Relaxed structures from a DFT study of an O vacancy near the interface of amorphous HfO2 on amorphous SiO2

They can include metastable forms and reference structures, such as a clean host or a free molecule. Learned potentials proposed many of the starting structures, and made any amorphous part.

A reaction's end (H2Hf40O149Si35, charge +2), relaxed in r2SCAN:
226
Lattice="11 0 0 0 11 0 0 0 24.3671" pbc="T T T"
O 7.036 3.722 0.069
Hf 8.046 7.367 0.134
Si 7.985 2.398 0.185
Hf 3.303 10.782 0.219
O 0.798 8.728 0.52
O 1.217 3.295 0.55
O 7.02 1.279 0.927
Hf 4.339 7.623 0.903
O 9.31 2.829 1.063
Hf 10.621 4.637 1.145
O 6.257 8.012 1.222
O 1.623 0.286 1.262
Hf 10.816 10.376 1.32
O 9.055 8.736 1.381
O 8.73 5.848 1.463
Hf 7.274 10.102 1.476
O 3.985 0.902 1.855
O 3.397 9.278 1.886
O 9.039 0.167 1.956
Hf 2.24 2.134 2.05
O 0.662 5.91 2.28
O 4.183 3.388 2.497
O 3.455 6.718 2.476
Hf 5.665 1.966 2.67
O 0.202 1.517 2.912
O 5.831 10.799 2.912
O 7.386 3.03 2.953
O 0.215 9.15 2.971
Hf 9.256 1.911 3.071
O 9.829 4.157 3.216
Hf 7.904 4.985 3.163
Hf 1.653 7.667 3.199
O 7.558 9.152 3.286
O 1.596 3.541 3.397
Hf 9.352 8.292 3.381
Hf 3.72 10.479 3.488
O 5.974 5.505 3.612
Hf 3.99 5.082 3.654
O 2.568 1.049 3.911
O 8.177 0.614 4.323
Hf 0.4 5.03 4.315
O 8.346 6.676 4.296
O 10.93 7.135 4.401
O 2.724 8.796 4.493
O 5.374 1.699 4.612
O 2.201 6.017 4.606
Hf 6.676 10.117 4.82
Hf 1.123 2.022 4.945
O 9.997 2.344 5.151
O 4.686 10.182 5.203
O 3.873 3.905 5.326
O 9.291 9.109 5.283
O 7.641 4.428 5.411
O 6.162 8.19 5.423
O 0.288 0.185 5.566
Hf 6.551 6.237 5.624
O 4.487 6.307 5.565
O 1.263 3.898 5.825
Hf 9.21 0.371 6.021
O 10.184 5.323 6.01
Hf 4.134 8.368 6.102
Hf 9.832 7.328 6.189
Hf 4.444 2.203 6.293
Hf 9.085 3.643 6.518
O 2.423 1.638 6.586
Hf 2.75 5.17 6.584
O 7.315 10.662 6.669
O 8.062 6.766 7.036
O 8.383 1.853 7.117
Hf 0.864 10.085 7.072
O 0.454 8.047 7.16
O 2.791 9.674 7.332
O 4.876 0.569 7.5
O 3.206 7.01 7.507
O 5.905 2.892 7.563
O 9.871 10.318 7.676
O 3.397 3.688 7.948
O 5.095 8.759 7.867
O 1.222 5.548 8.037
O 0.028 3.022 8.052
O 5.787 5.728 8.066
Hf 6.771 1.007 8.154
Hf 1.842 2.233 8.468
O 8.825 4.236 8.451
O 0.97 0.395 8.595
Hf 1.687 7.435 8.822
Hf 7.753 5.969 8.892
Hf 4.01 10.341 8.895
Hf 5.103 3.984 9.223
Hf 10.829 4.629 9.247
Hf 4.883 7.337 9.256
O 9.686 6.44 9.447
O 3.329 1.254 9.514
O 6.106 10.475 9.519
O 8.441 1.095 9.594
Hf 10.167 10.831 9.623
O 6.905 7.583 9.688
O 3.236 8.497 9.706
O 0.439 8.917 9.672
O 3.774 5.787 9.938
O 5.971 2.183 10.027
O 6.883 4.588 10.183
O 1.385 3.559 10.301
Hf 7.987 2.853 10.544
O 1.053 6.295 10.509
O 9.08 9.335 10.473
Hf 7.092 9.338 10.752
O 9.814 3.711 10.92
Hf 10.345 7.727 10.887
O 10.902 0.936 11.041
O 4 3.632 11.009
O 3.974 10.559 11.277
Hf 4.191 1.657 11.364
Hf 2.569 5.054 11.406
O 5.282 8.316 11.393
Hf 0.262 2.616 11.892
O 8.551 7.234 11.988
Si 4.253 9.286 12.208
O 2.378 1.88 12.334
O 7.32 10.57 12.282
O 7.932 2.171 12.365
O 0.219 7.81 12.634
O 5.469 1.448 12.847
Si 7.002 0.993 12.978
O 0.986 4.356 12.999
O 3.422 5.868 13.019
O 2.976 8.664 12.998
Si 8.359 7.187 13.545
H 7.228 8.324 13.521
O 5.19 9.724 13.556
Si 1.855 1.413 13.825
O 0.317 1.859 13.762
O 2.035 10.842 14.006
O 7.728 5.9 14.239
Si 0.033 7.622 14.204
O 9.607 4.126 14.267
Si 0.207 4.556 14.437
Si 4.232 5.928 14.383
O 5.335 7.186 14.437
Si 5.966 8.617 14.359
Si 2.354 9.329 14.356
O 9.426 7.928 14.492
O 7.362 0.793 14.568
O 5.022 4.531 14.603
O 0.306 6.142 14.729
O 2.784 2.176 14.889
O 1.023 8.639 14.946
Si 8.397 4.719 15.177
O 3.446 9.259 15.565
O 6.908 9.335 15.604
O 7.199 3.761 15.724
O 0.682 3.873 15.819
O 3.424 6.229 15.768
Si 7.66 0.034 15.893
Si 5.583 3.859 15.975
O 4.931 2.408 16.298
O 9.189 10.957 16.329
Si 3.365 1.989 16.378
O 9.119 5.392 16.443
H 6.943 8.873 16.488
O 3.038 0.494 16.875
O 0.319 1.448 16.891
Si 3.328 9.932 17.04
Si 0.894 2.974 17.136
O 6.782 0.405 17.163
O 5.087 4.808 17.213
Si 4.195 6.175 17.204
O 2.5 2.934 17.372
O 5.321 7.35 17.375
Si 10.05 0.68 17.539
O 4.745 9.874 17.745
Si 8.93 5.702 18.01
O 2.344 9.054 17.957
O 7.608 6.56 18.181
O 9.176 1.817 18.309
O 7.025 9.047 18.304
Si 6.122 10.421 18.264
O 3.138 6.484 18.379
O 0.161 3.513 18.482
O 10.185 6.554 18.521
Si 6.429 7.527 18.557
O 10.393 10.548 18.63
O 8.696 4.34 18.827
Si 9.711 3.13 19.122
Si 2.594 7.877 19.059
O 5.945 0.168 19.64
O 1.216 7.57 19.757
Si 10.675 7.207 19.91
O 5.908 7.238 20.041
Si 9.901 10.18 20.142
O 3.631 8.421 20.19
O 9.875 8.575 20.256
O 8.401 10.708 20.43
O 9.72 2.897 20.729
Si 7.048 0.514 20.765
O 7.265 2.097 20.76
O 10.475 6.138 21.11
Si 4.717 7.619 21.095
O 10.908 10.911 21.169
Si 8.375 2.878 21.645
O 3.969 6.317 21.683
O 7.807 4.343 21.993
O 6.378 0.059 22.143
O 5.414 8.575 22.214
Si 0.44 0.359 22.624
O 1 1.895 22.577
O 5.203 4.247 22.649
O 1.043 7.52 22.587
Si 10.675 6.588 22.662
O 2.6 4.145 22.757
Si 3.885 5.173 22.857
O 1.738 10.305 22.935
O 8.531 2.059 23.046
Si 6.141 9.762 23.047
Si 6.687 4.656 23.137
O 9.432 7.464 23.136
Si 1.981 2.832 23.491
O 6.774 6.194 23.528
Si 1.605 8.692 23.515
O 10.797 5.349 23.7
O 10.44 0.054 23.822
O 3.199 8.638 23.833
O 7.516 9.351 23.791
O 3.103 1.816 24.087
O 3.936 5.954 24.263
O 5.267 10.247 24.338

A reaction's end (H2Hf40O149Si35, charge +2), relaxed in r2SCAN:
226
Lattice="11 0 0 0 11 0 0 0 24.3671" pbc="T T T"
O 7.041 3.726 0.08
Hf 8.071 7.371 0.126
Si 7.994 2.403 0.19
Hf 3.312 10.781 0.214
O 0.8 8.734 0.494
O 1.239 3.289 0.554
O 7.026 1.279 0.928
Hf 4.368 7.636 0.896
O 9.32 2.834 1.07
Hf 10.645 4.638 1.132
O 6.287 8.012 1.244
O 1.634 0.287 1.257
Hf 10.823 10.376 1.296
O 9.07 8.745 1.373
O 8.762 5.844 1.452
Hf 7.28 10.093 1.466
O 3.998 0.894 1.856
O 3.383 9.264 1.897
O 9.051 0.169 1.952
Hf 2.255 2.128 2.051
O 0.69 5.907 2.27
O 4.206 3.386 2.5
O 3.492 6.716 2.47
Hf 5.682 1.962 2.668
O 0.219 1.514 2.92
O 5.843 10.792 2.908
O 7.402 3.03 2.958
O 0.243 9.154 2.952
Hf 9.274 1.906 3.07
Hf 7.935 4.982 3.146
O 9.854 4.156 3.217
Hf 1.689 7.675 3.182
O 7.586 9.166 3.287
O 1.613 3.533 3.401
Hf 9.382 8.308 3.374
Hf 3.732 10.472 3.49
O 6.01 5.511 3.603
Hf 4.026 5.087 3.65
O 2.582 1.041 3.918
O 8.197 0.618 4.336
Hf 0.428 5.037 4.299
O 8.374 6.683 4.287
O 10.963 7.144 4.388
O 2.748 8.782 4.497
O 5.395 1.689 4.614
O 2.236 6.01 4.595
Hf 6.691 10.129 4.812
Hf 1.135 2.019 4.944
O 10.013 2.336 5.154
O 4.699 10.175 5.204
O 3.888 3.897 5.32
O 9.324 9.118 5.28
O 7.669 4.434 5.413
O 6.192 8.199 5.419
O 0.299 0.186 5.595
O 4.538 6.29 5.568
Hf 6.598 6.25 5.603
O 1.274 3.898 5.826
Hf 9.223 0.373 6.038
O 10.211 5.33 5.993
Hf 4.164 8.353 6.099
Hf 9.857 7.332 6.173
Hf 4.457 2.2 6.29
Hf 9.118 3.647 6.511
O 2.432 1.635 6.593
Hf 2.764 5.155 6.573
O 7.332 10.665 6.668
O 8.095 6.784 7.048
O 8.412 1.86 7.148
Hf 0.867 10.09 7.103
O 0.458 8.048 7.175
O 2.795 9.661 7.339
O 3.186 7.006 7.449
O 4.892 0.559 7.484
O 5.915 2.894 7.562
O 9.864 10.299 7.71
O 3.414 3.696 7.95
O 5.114 8.723 7.88
Hf 6.782 1.002 8.148
O 0.035 3.026 8.051
O 1.236 5.54 8.071
O 5.82 5.751 8.124
O 8.871 4.278 8.425
Hf 1.847 2.229 8.465
O 0.954 0.395 8.626
Hf 1.731 7.429 8.79
Hf 7.793 5.98 8.905
Hf 4.021 10.338 8.885
Hf 5.13 3.995 9.218
Hf 10.834 4.62 9.256
Hf 4.95 7.354 9.322
O 3.344 1.262 9.48
O 6.107 10.469 9.493
O 8.418 1.008 9.63
O 9.702 6.424 9.565
O 3.256 8.481 9.698
O 0.47 8.918 9.679
Hf 10.158 10.757 9.667
O 6.993 7.571 9.805
O 3.811 5.798 9.943
O 5.981 2.174 10.026
O 6.938 4.561 10.187
O 1.382 3.562 10.31
Hf 7.979 2.795 10.578
O 1.122 6.338 10.556
O 9.112 9.241 10.666
Hf 7.088 9.414 10.797
O 9.79 3.726 10.949
Hf 10.502 7.718 10.945
O 10.845 0.956 11.021
O 4.012 3.628 10.992
O 3.95 10.56 11.211
Hf 4.198 1.657 11.346
O 5.29 8.348 11.33
Hf 2.607 5.054 11.415
Hf 0.264 2.614 11.893
H 8.963 5.638 12.195
Si 4.261 9.301 12.155
O 2.369 1.848 12.299
O 9.001 6.603 12.302
O 7.273 10.694 12.251
O 7.876 2.247 12.423
O 0.273 8.037 12.717
O 5.417 1.511 12.871
O 2.982 8.63 12.935
O 0.964 4.344 12.995
O 3.443 5.857 13.023
Si 6.952 1.057 13.058
H 7.39 8.224 13.23
O 5.124 9.791 13.467
O 0.318 1.786 13.73
Si 8.341 7.232 13.73
Si 1.866 1.395 13.798
O 2.138 10.829 14.038
O 9.572 4.218 14.24
Si 0.087 7.678 14.268
Si 2.417 9.304 14.29
Si 0.19 4.585 14.431
Si 4.272 5.994 14.383
O 5.263 7.332 14.391
O 7.683 5.988 14.492
O 7.307 0.847 14.622
O 5.084 4.611 14.619
O 9.502 7.973 14.58
O 0.368 6.168 14.695
O 2.771 2.206 14.841
Si 5.34 8.889 14.774
O 1.197 8.595 15.038
Si 8.394 4.73 15.263
O 3.734 9.234 15.491
O 6.66 9.428 15.53
O 0.651 3.839 15.78
O 7.2 3.754 15.788
O 3.421 6.25 15.759
Si 7.482 10.871 15.866
Si 5.583 3.885 15.992
Si 3.334 1.983 16.332
O 4.883 2.445 16.281
O 9.042 10.853 16.323
O 9.216 5.273 16.527
O 3.048 0.426 16.706
O 0.176 1.405 16.825
Si 0.798 2.905 17.091
Si 3.4 9.923 17.062
O 6.725 0.396 17.188
O 5.063 4.818 17.233
Si 4.162 6.172 17.213
O 2.404 2.816 17.356
O 5.225 7.403 17.392
Si 9.888 0.647 17.483
O 2.376 8.958 17.804
O 4.721 9.911 17.882
Si 8.883 5.707 18.043
O 7.528 6.537 18.04
O 9.062 1.829 18.261
Si 6.154 10.425 18.33
O 0.082 3.475 18.431
O 3.064 6.418 18.37
Si 6.406 7.542 18.525
O 7.002 9.056 18.516
O 10.087 6.627 18.554
O 10.29 10.578 18.629
O 8.654 4.373 18.913
Si 2.57 7.842 19.009
Si 9.637 3.11 19.096
O 5.937 0.239 19.671
O 1.16 7.668 19.688
Si 10.632 7.27 19.919
O 5.879 7.132 19.998
O 3.618 8.383 20.129
Si 9.862 10.229 20.16
O 9.84 8.625 20.319
O 8.392 10.788 20.522
O 9.697 2.847 20.704
Si 7.012 0.567 20.813
O 7.207 2.155 20.829
Si 4.717 7.593 21.043
O 10.5 6.168 21.099
O 10.931 10.94 21.146
Si 8.382 2.891 21.66
O 3.95 6.325 21.683
O 7.865 4.37 22.033
O 5.417 8.579 22.146
O 6.336 0.085 22.186
Si 0.458 0.372 22.603
O 1.025 1.907 22.574
O 5.231 4.267 22.638
O 1.077 7.522 22.569
Si 10.711 6.589 22.654
O 2.628 4.148 22.769
Si 3.906 5.183 22.855
O 1.756 10.314 22.922
Si 6.132 9.743 23.028
O 8.551 2.066 23.059
Si 6.71 4.668 23.145
O 9.471 7.457 23.151
Si 2.006 2.833 23.492
O 6.781 6.207 23.543
Si 1.622 8.7 23.497
O 10.841 5.345 23.688
O 10.459 0.065 23.805
O 3.211 8.645 23.831
O 7.514 9.333 23.768
O 3.125 1.812 24.088
O 3.965 5.965 24.263
O 5.268 10.185 24.353

A reaction's end (H2Hf40O149Si35, charge +2), relaxed in r2SCAN:
226
Lattice="11 0 0 0 11 0 0 0 24.3671" pbc="T T T"
O 7.052 3.739 0.099
Hf 8.066 7.414 0.081
Si 8.007 2.419 0.208
Hf 3.36 10.773 0.215
O 0.855 8.71 0.523
O 1.23 3.297 0.551
O 7.033 1.296 0.924
Hf 4.378 7.588 0.88
O 9.336 2.854 1.071
Hf 10.655 4.646 1.13
O 6.278 8.101 1.156
O 1.65 0.281 1.254
O 9.072 8.781 1.31
Hf 10.845 10.381 1.291
Hf 7.293 10.132 1.407
O 8.76 5.908 1.459
O 3.496 9.293 1.842
O 9.068 0.193 1.911
O 4.025 0.902 1.852
Hf 2.274 2.123 2.038
O 0.711 5.901 2.258
O 4.219 3.391 2.499
O 3.488 6.716 2.463
Hf 5.698 1.974 2.673
O 0.233 1.508 2.909
O 0.224 9.147 2.936
O 5.878 10.807 2.885
O 7.421 3.036 2.954
Hf 9.292 1.911 3.066
Hf 7.94 4.997 3.138
O 9.861 4.169 3.199
Hf 1.671 7.663 3.171
O 7.587 9.158 3.218
Hf 9.365 8.284 3.318
O 1.626 3.526 3.395
Hf 3.765 10.475 3.472
O 6.015 5.514 3.589
Hf 4.031 5.086 3.654
O 2.603 1.038 3.902
O 8.22 0.608 4.31
Hf 0.439 5.022 4.296
O 8.379 6.679 4.284
O 10.967 7.136 4.354
O 2.763 8.794 4.444
O 5.412 1.689 4.611
O 2.236 6.009 4.593
Hf 6.728 10.102 4.782
Hf 1.159 2.008 4.934
O 10.034 2.337 5.136
O 9.299 9.109 5.221
O 4.734 10.173 5.182
O 3.907 3.884 5.32
O 7.67 4.432 5.412
O 6.202 8.18 5.38
O 4.537 6.286 5.542
O 0.317 0.179 5.574
Hf 6.596 6.237 5.621
O 1.286 3.886 5.823
Hf 9.238 0.369 6.022
O 10.215 5.329 5.964
Hf 9.862 7.341 6.129
Hf 4.171 8.355 6.075
Hf 4.487 2.179 6.295
Hf 9.125 3.636 6.494
O 2.455 1.612 6.585
Hf 2.774 5.143 6.565
O 7.351 10.643 6.647
O 8.121 6.808 7.037
O 8.416 1.848 7.127
Hf 0.898 10.103 7.096
O 0.454 8.059 7.152
O 2.814 9.64 7.338
O 3.202 6.996 7.422
O 4.917 0.532 7.495
O 5.936 2.846 7.58
O 9.886 10.295 7.677
O 5.136 8.697 7.832
O 3.428 3.681 7.934
O 0.071 3.021 8.066
O 1.234 5.551 8.058
O 5.841 5.734 8.051
Hf 6.808 0.909 8.184
O 8.936 4.327 8.38
Hf 1.879 2.215 8.459
O 0.954 0.408 8.614
Hf 1.753 7.447 8.751
Hf 7.796 5.977 8.871
Hf 4.101 10.317 8.914
Hf 5.151 3.959 9.188
Hf 10.849 4.617 9.263
Hf 4.969 7.346 9.282
O 3.365 1.246 9.492
O 6.14 10.366 9.538
O 8.475 1.088 9.596
Hf 10.142 10.826 9.633
O 9.64 6.387 9.735
O 3.28 8.475 9.676
O 0.519 8.927 9.672
O 6.977 7.532 9.779
O 3.834 5.774 9.889
O 5.987 2.138 10.056
O 6.953 4.523 10.092
O 1.418 3.564 10.311
O 1.141 6.371 10.521
O 9.131 9.269 10.528
Hf 8.001 2.821 10.577
O 9.845 3.632 10.885
Hf 10.503 7.778 10.893
O 4.043 3.621 10.978
Hf 7.159 9.225 11.014
O 10.892 0.903 11.062
O 3.949 10.558 11.236
Hf 4.255 1.654 11.345
Hf 2.614 5.057 11.325
O 5.222 8.263 11.324
Hf 0.309 2.591 11.893
Si 4.252 9.268 12.124
O 7.265 10.863 12.051
O 2.413 1.874 12.313
H 6.166 5.228 12.381
H 6.344 5.948 12.373
O 7.854 2.38 12.454
O 7.84 8.101 12.703
O 0.004 7.898 12.774
Si 6.973 1.124 12.983
O 5.417 1.532 12.951
O 0.853 4.365 13.009
O 3.318 5.853 12.993
O 2.983 8.632 12.96
O 5.184 9.735 13.434
O 0.356 1.746 13.734
Si 1.913 1.411 13.806
O 2.237 10.852 14.08
O 9.46 4.346 14.23
Si 8.103 7.813 14.229
Si 4.149 5.941 14.338
O 5.208 7.232 14.326
Si 2.457 9.321 14.316
Si 0.085 4.636 14.427
Si 0.001 7.718 14.36
O 7.502 0.684 14.467
O 4.915 4.545 14.596
O 7.735 6.325 14.716
Si 5.343 8.766 14.687
O 0.25 6.208 14.806
O 2.799 2.223 14.864
O 9.529 8.253 14.862
O 1.216 8.612 15.005
O 7.02 9 15.122
Si 8.344 4.91 15.27
O 3.853 9.23 15.531
O 0.572 3.826 15.746
O 7.126 3.908 15.704
O 3.333 6.283 15.719
Si 7.583 10.684 15.668
Si 5.522 3.921 15.969
O 4.892 2.466 16.348
Si 3.342 1.985 16.354
O 8.963 10.793 16.459
O 9.198 5.221 16.594
O 6.328 10.864 16.64
O 3.123 0.412 16.72
O 0.123 1.395 16.801
Si 0.748 2.904 17.054
Si 3.451 9.92 17.136
O 5.004 4.876 17.193
Si 4.091 6.211 17.16
O 2.351 2.795 17.343
O 5.164 7.46 17.316
Si 9.89 0.633 17.534
O 2.37 8.935 17.763
O 7.409 6.437 18.008
Si 8.803 5.662 18.082
O 4.6 9.953 18.22
Si 6.143 10.348 18.168
O 9.042 1.794 18.307
O 0.041 3.462 18.41
O 3.036 6.425 18.353
O 6.983 8.994 18.436
Si 6.336 7.497 18.481
O 9.94 6.65 18.6
O 10.361 10.56 18.64
O 8.609 4.337 18.97
Si 2.519 7.836 18.998
Si 9.623 3.093 19.123
O 6.428 0.506 19.188
O 1.083 7.661 19.602
O 5.783 7.124 19.941
Si 10.578 7.265 19.933
O 3.516 8.343 20.174
Si 9.963 10.227 20.187
O 9.829 8.633 20.36
Si 7.124 0.595 20.637
O 8.552 10.874 20.59
O 9.714 2.828 20.728
O 7.207 2.169 20.89
Si 4.65 7.548 21.04
O 10.512 6.156 21.105
O 0.093 10.89 21.124
Si 8.405 2.888 21.697
O 3.918 6.255 21.656
O 6.223 10.876 21.749
O 7.902 4.374 22.065
O 5.388 8.467 22.162
Si 0.525 0.341 22.608
O 1.049 1.885 22.583
O 5.257 4.244 22.626
O 1.085 7.543 22.558
Si 10.727 6.599 22.655
O 2.632 4.115 22.75
Si 3.913 5.136 22.846
Si 6.124 9.737 22.878
O 1.826 10.301 22.955
O 8.567 2.055 23.087
O 9.477 7.468 23.121
Si 6.722 4.667 23.156
Si 2.009 2.825 23.506
Si 1.662 8.682 23.518
O 6.776 6.206 23.552
O 10.856 5.363 23.689
O 7.504 9.379 23.658
O 10.491 0.006 23.767
O 3.251 8.597 23.831
O 3.129 1.833 24.132
O 5.288 10.355 24.138
O 3.974 5.912 24.253

A reaction's end (H2Hf40O149Si35, charge +2), relaxed in r2SCAN:
226
Lattice="11 0 0 0 11 0 0 0 24.3671" pbc="T T T"
O 7.035 3.708 0.063
Hf 8.039 7.368 0.11
Si 7.989 2.388 0.169
Hf 3.296 10.76 0.227
O 0.806 8.693 0.515
O 1.199 3.286 0.556
O 7.029 1.268 0.924
Hf 4.342 7.602 0.899
O 9.309 2.824 1.058
Hf 10.614 4.64 1.126
O 6.256 8.015 1.222
O 1.604 0.265 1.282
Hf 10.806 10.334 1.284
O 8.725 5.841 1.443
O 9.052 8.729 1.371
Hf 7.272 10.099 1.46
O 3.978 0.886 1.861
O 3.393 9.263 1.887
O 9.056 0.158 1.955
Hf 2.236 2.124 2.044
O 0.655 5.908 2.277
O 4.19 3.371 2.491
O 3.45 6.708 2.479
Hf 5.667 1.953 2.673
O 0.215 1.565 2.938
O 7.386 3.021 2.95
O 5.827 10.796 2.91
O 0.21 9.139 2.965
Hf 9.26 1.909 3.059
Hf 7.897 4.977 3.13
O 9.824 4.16 3.21
Hf 1.649 7.66 3.189
O 7.56 9.159 3.28
O 1.64 3.564 3.401
Hf 9.347 8.291 3.376
Hf 3.709 10.471 3.487
Hf 3.968 5.059 3.641
O 5.96 5.491 3.593
O 2.568 1.046 3.916
O 8.176 0.615 4.319
Hf 0.395 5.028 4.308
O 8.328 6.669 4.273
O 10.919 7.129 4.4
O 2.72 8.787 4.491
O 5.383 1.703 4.626
O 2.194 6.018 4.612
Hf 6.67 10.123 4.809
Hf 1.122 2.028 4.937
O 9.99 2.348 5.157
O 4.679 10.182 5.202
O 3.882 3.91 5.338
O 9.287 9.103 5.285
O 7.621 4.421 5.41
O 6.157 8.196 5.412
O 0.287 0.191 5.579
Hf 6.55 6.241 5.58
O 4.487 6.309 5.566
O 1.261 3.898 5.827
Hf 9.208 0.379 6.016
O 10.175 5.317 6.004
Hf 4.128 8.362 6.089
Hf 9.826 7.322 6.187
Hf 4.452 2.215 6.304
Hf 9.067 3.648 6.514
O 2.431 1.647 6.586
Hf 2.746 5.178 6.58
O 7.306 10.669 6.665
O 8.045 6.752 7.022
O 8.38 1.853 7.12
Hf 0.846 10.088 7.088
O 0.442 8.049 7.159
O 2.78 9.682 7.319
O 4.87 0.573 7.507
O 3.189 7.017 7.505
O 5.904 2.884 7.621
O 9.853 10.333 7.687
O 5.082 8.755 7.867
O 0.016 3.029 8.049
O 3.394 3.694 7.959
O 1.215 5.547 8.035
O 5.766 5.731 8.109
Hf 6.782 0.99 8.153
Hf 1.818 2.252 8.444
O 8.817 4.238 8.458
O 0.962 0.409 8.604
Hf 1.669 7.436 8.82
Hf 7.749 5.978 8.886
Hf 4.012 10.315 8.863
Hf 5.084 4.01 9.247
Hf 10.822 4.639 9.249
Hf 4.879 7.341 9.278
O 9.692 6.454 9.418
O 3.303 1.246 9.523
O 6.116 10.459 9.5
O 8.421 1.114 9.608
Hf 10.16 10.826 9.638
O 6.916 7.606 9.677
O 3.218 8.507 9.701
O 0.414 8.93 9.661
O 3.778 5.787 9.96
O 5.93 2.168 10.117
O 6.881 4.582 10.186
O 1.383 3.565 10.295
O 1.046 6.296 10.51
O 9.067 9.357 10.533
Hf 7.985 2.872 10.555
Hf 7.074 9.345 10.77
O 9.809 3.712 10.928
Hf 10.332 7.724 10.9
O 3.973 3.628 11.037
O 10.869 0.947 11.055
Hf 4.168 1.647 11.272
O 4.043 10.57 11.317
Hf 2.559 5.078 11.448
O 5.268 8.3 11.362
Hf 0.278 2.628 11.885
O 8.587 7.168 11.968
Si 4.273 9.263 12.231
O 7.237 10.687 12.235
O 2.396 1.851 12.313
O 7.875 2.256 12.41
O 0.243 7.814 12.62
O 1.008 4.361 12.986
O 3.454 5.872 13.04
O 2.971 8.652 12.979
Si 7.092 1.027 13.084
O 5.456 1.521 13.059
Si 8.328 7.185 13.527
H 7.187 8.244 13.453
O 5.214 9.691 13.542
Si 1.863 1.382 13.804
O 0.344 1.88 13.757
H 5.078 1.778 13.917
O 1.993 10.809 13.963
O 7.735 5.874 14.216
Si 0.024 7.613 14.19
O 9.625 4.112 14.262
Si 2.342 9.306 14.343
Si 0.219 4.55 14.434
Si 4.267 5.957 14.414
O 5.347 7.218 14.478
O 9.425 7.914 14.451
Si 6.007 8.656 14.454
O 7.432 0.815 14.635
O 5.047 4.544 14.621
O 0.318 6.133 14.707
O 2.881 2.095 14.833
O 1.019 8.617 14.942
Si 8.417 4.725 15.174
O 3.447 9.264 15.531
O 6.993 9.35 15.506
O 7.219 3.777 15.744
O 0.723 3.854 15.794
O 3.435 6.218 15.79
Si 7.693 10.828 15.878
Si 5.607 3.875 16.002
O 4.968 2.388 16.229
O 9.256 10.881 16.272
Si 3.398 1.957 16.366
O 9.157 5.402 16.425
O 3.067 0.475 16.876
O 0.342 1.426 16.855
Si 3.381 9.91 17.022
Si 0.912 2.946 17.115
O 6.916 0.308 17.191
O 5.062 4.772 17.245
Si 4.175 6.151 17.247
O 2.526 2.919 17.325
Si 10.051 0.652 17.48
O 5.274 7.324 17.466
O 4.824 9.86 17.648
O 2.404 9.032 17.942
Si 8.936 5.715 17.992
O 9.191 1.817 18.238
O 7.589 6.527 18.151
Si 6.18 10.364 18.27
O 3.069 6.428 18.39
O 0.19 3.485 18.464
O 10.18 6.586 18.506
Si 6.426 7.49 18.608
O 6.999 9.007 18.595
O 10.394 10.56 18.619
O 8.734 4.342 18.801
Si 9.722 3.109 19.079
Si 2.599 7.856 19.054
O 5.921 0.225 19.585
O 1.2 7.638 19.755
Si 10.662 7.244 19.894
O 5.903 7.064 20.079
Si 9.883 10.201 20.122
O 3.669 8.372 20.169
O 9.844 8.595 20.258
O 8.405 10.776 20.425
Si 7.011 0.533 20.725
O 9.704 2.862 20.69
O 7.219 2.12 20.776
O 10.474 6.156 21.085
Si 4.731 7.556 21.092
O 10.918 10.899 21.154
Si 8.371 2.869 21.625
O 3.925 6.306 21.722
O 7.829 4.341 21.998
O 6.353 0.035 22.101
O 5.422 8.535 22.206
Si 0.44 0.34 22.606
O 0.998 1.878 22.582
O 5.207 4.236 22.643
Si 10.675 6.582 22.639
O 1.049 7.505 22.576
O 2.599 4.123 22.775
Si 3.883 5.15 22.874
O 1.741 10.289 22.942
O 8.539 2.054 23.034
Si 6.129 9.749 23.017
Si 6.692 4.643 23.126
O 9.44 7.459 23.134
Si 1.968 2.817 23.501
O 6.769 6.181 23.53
Si 1.613 8.669 23.506
O 10.796 5.341 23.681
O 10.435 0.026 23.801
O 3.203 8.614 23.836
O 7.505 9.35 23.781
O 3.081 1.805 24.123
O 3.947 5.915 24.293
O 5.255 10.245 24.313
